Relaxed structures from a DFT study of these cases:
- an O vacancy with 2 N in place of 2 O beside it near the interface of amorphous Al2O3 on bixbyite In2O3(001)
- an O vacancy near the interface of amorphous Al2O3 on bixbyite In2O3(001)

They can include metastable forms and reference structures, such as a clean host or a free molecule. Learned potentials proposed many of the starting structures, and made any amorphous part.

A periodic cell (Al44In48N2O135, charge +1, net moment 1 μB), relaxed in r2SCAN:
229
Lattice="10.1571 0 0 0 10.1571 0 0 0 26.5713" pbc="T T T"
O 1.588 1.09 0.012
O 9.591 3.213 0.008
O 6.59 4.03 0.139
O 1.986 4.567 0.214
O 3.879 9.426 0.338
In 2.653 7.739 0.937
In 0.108 4.96 1.038
In 7.608 7.722 1.146
In 0.216 9.813 1.091
In 7.889 2.689 1.165
In 2.721 2.82 1.197
In 5.302 5.408 1.166
In 5.27 0.543 1.27
O 9.311 1.229 2.105
O 1.188 6.432 2.134
O 6.315 9.079 2.129
O 4.212 4.021 2.231
O 3.996 6.774 2.294
O 1.721 9.14 2.421
O 3.649 1.333 2.538
O 8.769 4.146 2.489
O 6.759 6.307 2.495
O 9.071 8.642 2.47
O 6.498 1.721 2.638
O 1.379 3.63 2.648
In 7.822 0.108 3.327
In 2.656 5.239 3.298
In 5.502 7.736 3.64
In 9.985 2.683 3.675
In 0.478 7.747 3.652
In 4.907 2.67 3.757
In 2.655 0.15 3.98
In 7.776 5.22 4.038
O 3.998 8.711 4.746
O 1.341 1.701 4.825
O 6.431 3.675 4.825
O 9.094 6.803 4.796
O 6.778 9.182 4.849
O 8.737 1.267 4.866
O 3.644 4.139 4.902
O 1.727 6.346 4.876
O 6.304 6.435 5.224
O 1.243 9.106 5.211
O 4.087 1.329 5.277
O 9.195 4.027 5.26
In 0.141 0.492 6.209
In 2.673 2.706 6.212
In 7.765 2.692 6.215
In 5.205 4.9 6.224
In 0.144 5.582 6.209
In 2.664 7.774 6.204
In 7.741 7.776 6.193
In 5.221 9.959 6.19
O 6.322 1.358 7.183
O 1.256 4.051 7.198
O 4.091 6.441 7.205
O 9.167 9.12 7.171
O 8.714 6.361 7.543
O 3.633 9.205 7.539
O 1.701 1.285 7.573
O 9.096 1.723 7.637
O 6.778 4.123 7.554
O 1.327 6.818 7.646
O 6.402 8.748 7.625
O 4.004 3.668 7.67
In 7.737 0.17 8.392
In 2.672 5.25 8.421
In 0.476 2.707 8.734
In 4.851 7.804 8.74
In 9.931 7.788 8.736
In 5.556 2.71 8.755
In 2.671 0.175 9.082
In 7.736 5.258 9.07
O 9.088 3.672 9.838
O 4.008 1.74 9.918
O 6.391 6.84 9.856
O 1.316 8.769 9.869
O 8.703 9.223 9.933
O 6.777 1.297 9.953
O 1.689 4.139 9.967
O 3.627 6.39 9.981
O 1.235 1.371 10.346
O 6.328 4.085 10.307
O 9.146 6.457 10.313
O 4.078 9.167 10.321
In 5.192 0.547 11.319
In 2.66 2.704 11.287
In 7.75 2.744 11.259
In 0.092 4.896 11.251
In 5.228 5.642 11.282
In 2.671 7.838 11.276
In 7.704 7.803 11.269
In 0.11 9.983 11.261
O 4.094 4.083 12.154
O 1.222 6.448 12.22
O 6.29 9.154 12.232
O 9.164 1.363 12.323
O 8.697 4.176 12.592
O 9.085 8.756 12.639
O 6.416 1.827 12.678
O 1.329 3.651 12.726
O 6.744 6.394 12.667
O 1.658 9.19 12.67
O 3.614 1.375 12.81
O 3.971 6.941 12.777
In 2.656 5.3 13.337
In 7.703 0.148 13.417
In 10.014 2.632 13.812
In 4.838 2.86 13.816
In 0.366 7.705 13.754
In 5.535 7.766 13.949
In 2.618 0.073 14.207
In 7.771 5.274 14.204
O 3.794 4.407 14.777
O 8.895 6.932 14.93
O 6.987 9.005 14.873
O 4.358 9.379 14.903
O 1.413 6.146 15.023
O 1.194 1.359 15.099
O 8.837 0.953 15.185
N 6.113 1.948 15.288
N 9.03 3.796 15.38
O 6.109 5.939 15.362
O 1.163 8.817 15.474
Al 7.897 2.305 15.886
Al 0.32 4.912 15.879
Al 7.982 8.089 15.945
Al 5.001 0.491 15.998
Al 0.093 0.13 16.082
O 3.548 1.444 16.343
O 1.703 3.865 16.319
Al 3.321 4.787 16.402
Al 1.566 7.285 16.621
Al 1.981 2.129 16.754
O 9.116 9.07 16.931
Al 6.202 5.745 17.169
O 0.164 6.178 17.167
O 6.947 7.497 17.211
O 4.781 4.23 17.283
O 2.998 6.321 17.285
O 5.802 10.043 17.418
O 0.7 1.082 17.548
O 7.601 2.094 17.62
O 7.752 4.961 17.634
O 1.299 8.458 18.023
Al 9.147 5.747 18.354
Al 5.935 8.411 18.362
O 2.408 2.934 18.548
Al 9.734 8.531 18.494
Al 6.589 0.883 18.675
Al 4.215 3.267 18.667
Al 7.984 3.473 18.65
O 5.663 6.333 18.828
O 4.195 8.316 18.781
O 9.661 4.191 19.038
Al 2.582 8.762 19.202
Al 0.816 0.848 19.329
Al 3.878 6.502 19.277
O 4.966 1.753 19.359
O 9.079 7.137 19.431
O 6.938 9.398 19.48
O 6.619 3.818 19.646
O 2.45 0.27 19.738
Al 1.152 3.658 19.662
O 9.729 9.772 19.717
O 4.103 4.618 19.811
O 2.28 7.237 20.049
O 7.656 1.503 20.064
O 0.352 2.208 20.32
Al 5.888 5.332 20.467
Al 8.176 9.983 20.733
Al 3.952 0.994 20.768
O 1.853 4.765 20.816
Al 6.456 2.599 20.971
O 4.6 6.6 21.061
Al 8.549 6.936 21.207
O 7.323 5.782 21.384
Al 1.582 6.405 21.446
O 3.099 2.411 21.544
Al 3.64 4.174 21.568
Al 9.353 2.357 21.728
O 5.567 1.235 21.767
O 5.454 4.013 21.822
O 7.861 8.486 21.8
O 3.744 9.541 21.769
O 10.025 6.267 21.95
O 7.802 3.079 22.049
O 9.11 0.631 22.115
Al 4.082 7.795 22.199
O 0.257 3.449 22.646
O 2.436 7.329 22.721
O 1.469 0.964 22.968
Al 1.931 2.815 23.001
Al 6.882 4.217 23.12
Al 2.93 0.021 23.197
O 2.917 4.417 23.174
Al 10.148 0.084 23.442
Al 9.961 5.053 23.363
Al 6.944 8.36 23.376
Al 5.712 1.2 23.521
O 5.233 7.827 23.544
O 0.137 8.566 23.924
O 6.898 10.064 24.021
O 4.083 0.952 24.133
O 8.416 4.743 24.088
O 6.123 5.466 24.102
O 6.169 2.759 24.172
O 7.982 7.415 24.403
O 0.922 5.873 24.472
Al 1.78 7.652 24.477
O 2.535 9.301 24.615
O 9.489 1.041 24.829
O 1.726 3.007 24.759
Al 4.876 6.41 24.908
Al 2.472 4.804 25.058
Al 7.505 5.839 25.233
O 3.167 6.776 25.331
Al 7.921 0.363 25.426
Al 9.472 7.795 25.394
O 4.275 4.631 25.614
Al 0.47 2.198 25.654
Al 5.355 3.221 25.678
Al 3.217 0.433 25.762
O 6.088 6.768 26.269
O 0.906 8.056 26.294
O 8.619 9.149 26.324
O 6.914 1.208 26.523
O 4.239 1.969 26.45
O 8.824 6.349 26.501

A periodic cell (Al44In48N2O135, charge +1, net moment 1 μB), relaxed in r2SCAN:
229
Lattice="10.1571 0 0 0 10.1571 0 0 0 26.5713" pbc="T T T"
O 9.582 3.195 0.009
O 6.544 3.975 0.184
O 1.988 4.548 0.202
O 3.869 9.397 0.346
In 0.113 4.942 1.046
In 2.638 7.726 0.956
In 0.214 9.807 1.1
In 7.887 2.669 1.186
In 2.705 2.806 1.212
In 5.314 5.407 1.187
In 7.622 7.715 1.155
In 5.256 0.518 1.293
O 9.313 1.224 2.119
O 1.184 6.426 2.139
O 6.32 9.065 2.133
O 4.202 4.015 2.227
O 4 6.769 2.299
O 1.72 9.141 2.43
O 3.642 1.33 2.549
O 8.765 4.144 2.495
O 6.767 6.307 2.498
O 9.075 8.639 2.474
O 1.369 3.635 2.648
O 6.49 1.705 2.651
In 7.827 0.108 3.348
In 2.656 5.239 3.314
In 9.983 2.69 3.698
In 5.507 7.741 3.659
In 0.484 7.752 3.669
In 4.91 2.677 3.769
In 2.653 0.158 4.002
In 7.786 5.229 4.055
O 1.348 1.72 4.838
O 6.437 3.685 4.834
O 9.097 6.819 4.811
O 4.002 8.724 4.752
O 8.739 1.281 4.881
O 3.654 4.15 4.908
O 1.734 6.361 4.884
O 6.78 9.19 4.86
O 6.316 6.446 5.231
O 1.243 9.123 5.223
O 4.091 1.343 5.286
O 9.202 4.045 5.272
In 0.148 0.515 6.235
In 2.683 2.725 6.234
In 7.769 2.712 6.239
In 5.215 4.917 6.242
In 0.149 5.604 6.233
In 2.672 7.795 6.222
In 7.749 7.794 6.218
In 5.229 9.982 6.211
O 6.328 1.384 7.205
O 1.268 4.077 7.209
O 4.106 6.468 7.211
O 9.171 9.146 7.191
O 3.64 9.233 7.548
O 1.708 1.314 7.585
O 6.793 4.155 7.575
O 8.726 6.388 7.568
O 6.412 8.773 7.637
O 9.105 1.754 7.655
O 4.019 3.695 7.681
O 1.333 6.846 7.656
In 7.744 0.2 8.424
In 2.685 5.283 8.438
In 0.481 2.747 8.758
In 5.573 2.749 8.791
In 4.864 7.835 8.761
In 9.945 7.827 8.766
In 2.685 0.215 9.101
In 7.756 5.29 9.105
O 4.016 1.785 9.934
O 9.103 3.71 9.88
O 6.419 6.889 9.885
O 1.326 8.816 9.879
O 6.795 1.338 9.979
O 1.694 4.191 9.979
O 3.636 6.435 9.984
O 8.717 9.262 9.962
O 1.242 1.417 10.348
O 6.359 4.123 10.341
O 9.171 6.494 10.342
O 4.104 9.21 10.327
In 5.206 0.585 11.34
In 2.653 2.753 11.305
In 7.783 2.775 11.315
In 0.109 4.941 11.298
In 5.26 5.699 11.303
In 7.737 7.84 11.321
In 2.68 7.888 11.286
In 0.115 10.055 11.302
O 4.111 4.14 12.142
O 1.221 6.507 12.302
O 6.314 9.202 12.275
O 9.194 1.445 12.396
O 1.683 9.25 12.645
O 6.423 1.854 12.699
O 1.33 3.727 12.731
O 8.714 4.234 12.664
O 6.769 6.439 12.72
O 4.029 6.992 12.73
O 9.111 8.814 12.675
O 3.608 1.413 12.795
In 2.7 5.371 13.344
In 7.733 0.181 13.472
In 4.823 2.901 13.781
In 0.417 7.776 13.813
In 10.006 2.827 13.929
In 5.526 7.858 13.956
In 2.574 0.153 14.211
In 7.806 5.354 14.274
O 3.658 4.279 14.785
O 8.92 7.01 14.918
O 4.349 9.487 14.906
O 6.988 9.012 14.953
O 1.172 1.507 15.084
O 8.803 1.021 15.203
O 2.111 6.412 15.17
N 6.065 2.028 15.281
O 6.05 6.071 15.407
O 1.167 8.983 15.409
N 8.88 3.866 15.537
Al 7.827 2.331 15.9
Al 4.934 0.632 15.975
Al 8.046 8.128 16.006
Al 0.078 0.219 16.074
Al 3.006 5.002 16.247
O 3.487 1.528 16.388
O 1.476 4.016 16.411
Al 1.696 7.373 16.626
Al 1.908 2.248 16.722
Al 10.034 4.829 16.798
O 9.187 9.137 16.909
Al 5.889 5.398 17.02
O 4.609 4.166 17.163
O 0.18 6.564 17.175
O 5.789 0.099 17.394
O 0.664 1.171 17.513
O 3.022 6.301 17.521
O 7.081 7.701 17.463
O 7.567 2.193 17.643
O 7.613 5.124 17.614
O 1.504 8.635 17.934
Al 9.933 8.309 18.313
Al 5.872 8.736 18.268
O 2.364 2.912 18.509
Al 8.055 3.648 18.524
O 9.8 4.102 18.504
Al 4.113 3.205 18.565
Al 6.622 1.033 18.712
O 5.622 6.178 18.673
Al 7.513 6.515 18.774
O 4.253 8.348 18.801
Al 3.83 6.51 19.183
Al 2.639 8.846 19.233
Al 0.791 0.851 19.265
O 4.979 1.802 19.375
O 9.031 7.257 19.404
Al 1.098 3.69 19.513
O 6.852 9.514 19.509
O 6.725 3.791 19.643
O 9.786 9.692 19.606
O 2.463 0.347 19.755
O 4.124 4.51 19.784
O 7.724 1.504 20.131
O 2.268 7.324 20.054
O 0.296 2.261 20.235
Al 5.773 5.211 20.397
O 7.308 6.07 20.579
Al 8.256 9.948 20.643
O 1.817 4.778 20.702
Al 3.954 1.02 20.768
Al 6.495 2.598 20.972
O 4.567 6.548 20.972
Al 8.639 7.022 21.135
Al 1.563 6.397 21.387
Al 3.609 4.151 21.532
Al 9.323 2.328 21.649
O 3.096 2.407 21.563
O 5.558 1.272 21.782
O 5.497 4.048 21.83
O 7.882 8.484 21.8
O 3.761 9.527 21.75
O 9.99 6.218 21.93
O 9.153 0.602 22.069
O 7.808 3.111 22.083
Al 4.071 7.758 22.132
O 0.236 3.415 22.605
O 2.427 7.297 22.686
O 1.481 0.942 22.977
Al 1.907 2.794 22.976
O 2.87 4.426 23.121
Al 2.932 10.14 23.186
Al 6.859 4.048 23.276
Al 10.149 0.075 23.424
Al 9.962 5.003 23.356
Al 6.944 8.365 23.355
Al 5.688 1.147 23.524
O 5.244 7.78 23.469
O 0.145 8.554 23.913
O 6.889 10.046 24.025
O 4.071 0.919 24.141
O 8.417 4.71 24.105
O 6.152 5.449 24.055
O 6.152 2.683 24.238
O 7.989 7.412 24.375
Al 1.785 7.617 24.449
O 0.9 5.859 24.459
O 2.551 9.254 24.603
O 1.7 3.012 24.733
O 9.472 1.032 24.81
Al 4.869 6.344 24.878
Al 2.461 4.791 25.038
Al 7.514 5.865 25.211
O 3.164 6.723 25.287
Al 7.915 0.349 25.431
Al 9.486 7.788 25.385
O 4.274 4.58 25.548
Al 0.458 2.187 25.64
Al 5.318 3.162 25.738
Al 3.199 0.392 25.763
O 6.082 6.725 26.237
O 0.913 8.04 26.29
O 8.624 9.134 26.317
O 6.905 1.181 26.538
O 4.206 1.926 26.468
O 8.82 6.346 26.489
O 1.573 1.069 26.562

A periodic cell (Al44In48N2O135, charge +1, net moment 1 μB), relaxed in r2SCAN:
229
Lattice="10.1571 0 0 0 10.1571 0 0 0 26.5713" pbc="T T T"
O 9.583 3.193 0.008
O 6.545 3.976 0.183
O 1.986 4.547 0.198
O 3.868 9.396 0.348
In 0.112 4.943 1.04
In 2.639 7.723 0.951
In 0.214 9.803 1.097
In 7.888 2.668 1.182
In 2.704 2.806 1.208
In 5.309 5.406 1.183
In 7.619 7.713 1.152
In 5.256 0.518 1.292
O 9.314 1.222 2.119
O 1.184 6.423 2.139
O 6.32 9.064 2.134
O 4.201 4.015 2.227
O 3.999 6.769 2.3
O 1.72 9.139 2.43
O 3.643 1.331 2.549
O 8.766 4.142 2.494
O 6.764 6.305 2.498
O 9.073 8.636 2.475
O 1.371 3.633 2.648
O 6.491 1.705 2.652
In 7.829 0.108 3.344
In 2.655 5.238 3.311
In 9.984 2.689 3.693
In 5.506 7.741 3.656
In 0.486 7.753 3.666
In 4.912 2.679 3.765
In 2.654 0.159 3.998
In 7.788 5.23 4.051
O 1.35 1.721 4.838
O 6.438 3.687 4.835
O 9.1 6.82 4.811
O 4.005 8.727 4.752
O 8.74 1.281 4.881
O 3.656 4.153 4.908
O 1.737 6.363 4.884
O 6.782 9.192 4.86
O 6.319 6.449 5.231
O 1.245 9.124 5.223
O 4.094 1.346 5.285
O 9.206 4.046 5.272
In 0.152 0.517 6.231
In 2.688 2.728 6.23
In 7.772 2.715 6.236
In 5.218 4.919 6.24
In 0.154 5.606 6.229
In 2.675 7.798 6.219
In 7.752 7.797 6.214
In 5.234 9.986 6.206
O 6.331 1.388 7.207
O 1.273 4.08 7.209
O 4.111 6.472 7.213
O 9.175 9.15 7.191
O 3.645 9.237 7.547
O 1.712 1.318 7.583
O 6.8 4.16 7.576
O 8.731 6.392 7.567
O 6.418 8.778 7.635
O 9.109 1.758 7.655
O 4.025 3.699 7.681
O 1.338 6.848 7.656
In 7.748 0.205 8.419
In 2.692 5.287 8.435
In 0.486 2.752 8.754
In 5.583 2.758 8.79
In 4.87 7.841 8.755
In 9.948 7.829 8.761
In 2.692 0.221 9.096
In 7.763 5.295 9.104
O 4.026 1.792 9.93
O 9.112 3.714 9.883
O 6.426 6.899 9.884
O 1.329 8.822 9.868
O 6.808 1.347 9.982
O 1.7 4.2 9.978
O 3.647 6.438 9.988
O 8.717 9.266 9.961
O 1.25 1.424 10.345
O 6.371 4.131 10.347
O 9.176 6.5 10.344
O 4.11 9.216 10.325
In 5.218 0.593 11.332
In 2.662 2.766 11.296
In 7.798 2.784 11.321
In 0.113 4.943 11.301
In 5.275 5.715 11.305
In 7.742 7.847 11.322
In 2.683 7.888 11.27
In 0.112 10.064 11.286
O 4.12 4.162 12.135
O 1.229 6.51 12.297
O 6.315 9.215 12.286
O 9.217 1.455 12.408
O 1.677 9.245 12.617
O 6.439 1.86 12.704
O 1.339 3.726 12.73
O 8.725 4.24 12.676
O 6.775 6.452 12.721
O 9.116 8.823 12.672
O 3.622 1.428 12.779
O 4.033 7.029 12.751
In 2.708 5.383 13.344
In 7.75 0.194 13.476
In 4.85 2.922 13.76
In 0.412 7.77 13.811
In 10.039 2.835 13.956
In 5.535 7.885 13.968
In 2.566 0.141 14.148
In 7.811 5.362 14.281
O 3.631 4.25 14.772
O 8.915 7.024 14.918
O 6.992 9.032 14.953
O 4.319 9.632 14.992
O 1.288 1.521 15.146
O 8.856 1.05 15.198
O 2.116 6.427 15.16
N 6.064 2.08 15.313
O 6.042 6.098 15.392
O 1.166 8.995 15.386
N 8.898 3.879 15.548
Al 7.849 2.34 15.913
Al 8.048 8.144 16.013
Al 0.109 0.219 16.096
Al 4.909 0.746 16.086
Al 3.026 5.008 16.246
O 1.483 4.04 16.428
Al 1.702 7.381 16.627
O 3.616 1.748 16.785
Al 1.903 2.287 16.805
Al 10.045 4.849 16.816
O 9.193 9.148 16.913
Al 5.884 5.437 17.016
O 4.596 4.231 17.139
O 0.179 6.586 17.174
O 5.822 0.097 17.41
O 0.657 1.178 17.534
O 3.013 6.325 17.51
O 7.074 7.7 17.455
O 7.601 5.134 17.607
O 7.592 2.187 17.654
O 1.508 8.654 17.92
Al 9.939 8.313 18.322
Al 5.868 8.73 18.282
Al 4.07 3.093 18.434
Al 8.057 3.661 18.518
O 9.79 4.136 18.52
O 2.292 2.941 18.567
Al 6.645 1.02 18.735
O 5.615 6.195 18.675
Al 7.502 6.521 18.78
O 4.248 8.347 18.816
Al 3.808 6.483 19.177
Al 2.634 8.851 19.236
Al 0.79 0.869 19.291
O 5.007 1.793 19.396
O 9.025 7.256 19.406
O 6.867 9.488 19.519
Al 1.062 3.715 19.56
O 9.796 9.691 19.618
O 6.755 3.785 19.652
O 4.129 4.449 19.723
O 2.463 0.354 19.76
O 2.238 7.33 20.047
O 7.723 1.482 20.153
O 0.262 2.272 20.252
Al 5.755 5.176 20.365
O 7.277 6.079 20.578
O 1.824 4.795 20.723
Al 8.262 9.934 20.659
Al 3.958 1.023 20.773
Al 6.476 2.586 20.965
O 4.511 6.491 20.971
Al 8.622 7.01 21.136
Al 1.552 6.412 21.395
Al 3.595 4.156 21.493
O 3.088 2.403 21.563
Al 9.303 2.318 21.669
O 3.757 9.514 21.747
O 5.551 1.26 21.795
O 5.487 4.036 21.816
O 7.883 8.475 21.811
O 9.977 6.211 21.93
O 9.152 0.589 22.086
O 7.789 3.095 22.091
Al 4.064 7.74 22.122
O 0.23 3.407 22.614
O 2.418 7.304 22.69
O 1.485 0.934 22.982
Al 1.913 2.792 22.974
O 2.878 4.418 23.117
Al 2.934 10.127 23.186
Al 6.839 4.044 23.266
Al -0.001 0.067 23.434
Al 9.955 4.997 23.357
Al 6.939 8.359 23.359
Al 5.685 1.142 23.531
O 5.24 7.769 23.456
O 0.141 8.544 23.918
O 6.885 10.038 24.034
O 4.07 0.905 24.147
O 8.407 4.705 24.101
O 6.143 5.442 24.056
O 6.143 2.681 24.241
O 7.981 7.406 24.381
O 0.895 5.853 24.458
Al 1.779 7.614 24.451
O 2.542 9.251 24.609
O 1.704 3.005 24.734
O 9.475 1.024 24.818
Al 4.863 6.341 24.875
Al 2.46 4.783 25.029
Al 7.507 5.855 25.21
O 3.16 6.722 25.288
Al 7.915 0.343 25.433
Al 9.48 7.779 25.387
Al 0.46 2.184 25.64
O 4.27 4.581 25.557
Al 5.315 3.163 25.738
Al 3.197 0.388 25.762
O 6.077 6.724 26.236
O 0.907 8.033 26.296
O 8.621 9.127 26.32
O 6.908 1.176 26.543
O 4.206 1.924 26.47
O 8.815 6.338 26.491
O 1.573 1.068 26.567

A periodic cell (Al44In48N2O135, charge +3, net moment 1 μB), relaxed in r2SCAN:
229
Lattice="10.1571 0 0 0 10.1571 0 0 0 26.5713" pbc="T T T"
O 6.653 4.19 0.039
O 2.1 4.547 0.287
O 3.911 9.432 0.332
In 2.639 7.81 0.999
In 7.966 2.763 1.139
In 0.157 4.992 1.082
In 0.227 9.877 1.064
In 5.338 5.471 1.228
In 7.648 7.781 1.197
In 5.297 0.567 1.288
In 2.756 2.774 1.26
O 9.334 1.29 2.078
O 1.218 6.468 2.137
O 4.27 4.029 2.219
O 6.335 9.124 2.151
O 4.006 6.806 2.321
O 1.72 9.209 2.42
O 8.795 4.184 2.488
O 6.788 6.348 2.52
O 9.099 8.708 2.485
O 3.69 1.33 2.576
O 6.543 1.775 2.596
O 1.399 3.654 2.659
In 2.691 5.254 3.326
In 7.84 0.155 3.352
In 10.009 2.703 3.71
In 0.483 7.777 3.674
In 5.526 7.768 3.688
In 4.95 2.679 3.784
In 2.679 0.159 4.027
In 7.791 5.231 4.073
O 1.362 1.707 4.841
O 9.105 6.819 4.804
O 4.008 8.722 4.773
O 8.756 1.289 4.885
O 6.462 3.669 4.865
O 3.673 4.135 4.906
O 1.734 6.356 4.875
O 6.791 9.209 4.877
O 6.317 6.436 5.245
O 1.256 9.112 5.225
O 4.131 1.338 5.307
O 9.203 4.031 5.275
In 0.15 0.487 6.239
In 2.695 2.703 6.238
In 0.157 5.584 6.224
In 2.675 7.768 6.225
In 7.753 7.783 6.223
In 5.236 9.961 6.25
In 7.781 2.691 6.273
In 5.222 4.893 6.261
O 1.263 4.039 7.207
O 4.097 6.428 7.215
O 9.171 9.12 7.198
O 6.337 1.347 7.302
O 1.714 1.274 7.585
O 6.774 4.102 7.606
O 8.713 6.343 7.552
O 3.647 9.188 7.562
O 9.098 1.705 7.678
O 4.019 3.652 7.699
O 1.333 6.807 7.652
O 6.414 8.735 7.671
In 2.672 5.233 8.432
In 7.74 0.162 8.47
In 9.931 7.769 8.744
In 0.493 2.691 8.758
In 5.55 2.697 8.835
In 4.858 7.764 8.768
In 2.682 0.155 9.096
In 7.744 5.233 9.1
O 9.088 3.641 9.859
O 6.375 6.774 9.894
O 1.32 8.748 9.867
O 4.027 1.693 9.956
O 1.699 4.114 9.985
O 3.626 6.343 9.993
O 8.7 9.196 9.96
O 6.765 1.266 10.18
O 9.145 6.431 10.315
O 4.079 9.121 10.342
O 1.261 1.35 10.36
O 6.335 4.03 10.391
In 2.687 2.684 11.306
In 7.789 2.735 11.335
In 0.102 4.875 11.251
In 5.194 5.572 11.34
In 7.691 7.748 11.27
In 2.656 7.799 11.275
In 0.138 9.956 11.261
In 5.148 0.455 11.408
O 1.185 6.439 12.225
O 9.183 1.329 12.324
O 4.07 4.016 12.272
O 6.317 9.104 12.294
O 8.714 4.167 12.607
O 9.12 8.674 12.614
O 6.735 6.352 12.712
O 3.964 6.894 12.738
O 1.649 9.152 12.686
O 3.669 1.309 12.815
O 1.351 3.618 12.752
O 6.595 1.686 13.271
In 2.594 5.323 13.352
In 7.848 10.135 13.45
In 10.024 2.618 13.815
In 0.368 7.672 13.814
In 5.516 7.659 13.978
In 2.619 0.009 14.228
In 4.435 2.852 14.161
In 7.804 5.295 14.246
N 6.229 1.904 14.764
O 3.833 4.69 14.828
O 8.779 7.083 14.924
O 4.309 9.18 14.854
O 1.323 6.105 15.05
O 6.821 9.174 15.034
O 1.163 1.317 15.058
O 8.843 0.898 15.218
N 8.998 3.787 15.364
O 6.208 6.027 15.468
O 1.177 8.782 15.53
Al 5.273 0.295 15.662
Al 7.858 2.292 15.748
O 3.636 1.448 15.842
Al 0.289 4.841 15.992
Al 7.905 8.178 16.013
Al 0.094 0.079 16.104
O 1.728 3.804 16.278
Al 3.3 4.793 16.468
Al 2.039 2.04 16.625
Al 1.552 7.249 16.684
O 9.112 9.053 16.981
O 4.621 3.951 17.231
O 0.205 6.141 17.229
Al 6.416 5.974 17.251
O 6.836 7.705 17.31
O 5.688 0.067 17.352
O 7.348 2.206 17.44
O 2.992 6.3 17.359
O 0.803 0.968 17.506
O 7.913 5.225 17.769
O 1.292 8.371 18.13
Al 5.812 8.688 18.313
O 2.374 2.695 18.449
Al 7.887 3.581 18.404
O 9.652 3.733 18.465
Al 9.713 8.46 18.54
Al 6.545 1.025 18.616
Al 4.088 3.197 18.665
Al 9.602 5.576 18.702
O 5.587 6.11 18.806
O 4.186 8.283 18.783
Al 3.865 6.425 19.24
Al 0.857 0.806 19.303
Al 1.035 3.537 19.334
Al 2.577 8.69 19.295
O 4.965 1.8 19.411
O 9.097 7.105 19.541
O 6.819 9.549 19.471
O 6.67 3.867 19.629
O 9.704 9.78 19.69
O 2.475 0.22 19.775
O 3.713 4.549 19.768
O 0.848 5.166 19.93
O 7.714 1.565 19.988
O 2.433 7.194 20.216
O 0.441 2.196 20.338
Al 6.033 5.404 20.461
Al 8.15 10.012 20.679
Al 3.991 0.94 20.782
Al 6.482 2.602 20.904
O 4.704 6.538 21.047
Al 8.601 6.944 21.295
Al 1.56 6.161 21.435
Al 3.764 4.082 21.466
O 3.168 2.378 21.606
Al 9.274 2.361 21.607
O 7.359 5.777 21.564
O 5.616 1.225 21.736
O 5.471 4.037 21.768
O 7.848 8.507 21.771
O 3.761 9.535 21.781
O 7.762 3.097 22.024
O 9.08 0.65 22.079
O 10.027 6.274 22.108
Al 4.008 7.746 22.098
O 2.366 4.689 22.282
O 0.097 3.438 22.635
Al 1.783 2.858 22.778
O 2.41 7.321 22.752
O 1.466 0.993 22.978
Al 6.879 4.269 23.078
Al 2.938 0.036 23.199
Al 6.97 8.409 23.349
Al 10.121 0.128 23.412
Al 9.905 5.045 23.433
Al 5.745 1.207 23.48
O 5.232 7.894 23.477
O 0.079 8.609 23.947
O 6.934 10.096 24.023
O 4.133 0.931 24.141
O 6.204 2.773 24.109
O 8.317 4.785 24.136
O 5.914 5.423 24.198
O 7.883 7.395 24.447
Al 1.748 7.681 24.445
O 1.795 3.221 24.554
O 0.906 5.86 24.561
O 2.545 9.306 24.62
O 9.527 1.125 24.813
Al 4.912 6.756 24.861
Al 2.411 4.923 25.183
O 3.186 6.721 25.323
Al 7.947 0.47 25.404
O 4.23 4.393 25.376
Al 7.424 5.774 25.377
Al 9.411 7.837 25.404
Al 0.569 2.313 25.535
Al 3.263 0.443 25.744
Al 5.495 3.102 25.686
O 6.019 6.84 26.301
O 0.89 8.093 26.304
O 8.591 9.235 26.327
O 6.901 1.411 26.425
O 1.66 1.201 26.494
O 4.291 1.969 26.487
O 9.69 3.305 26.52
O 8.796 6.393 26.546
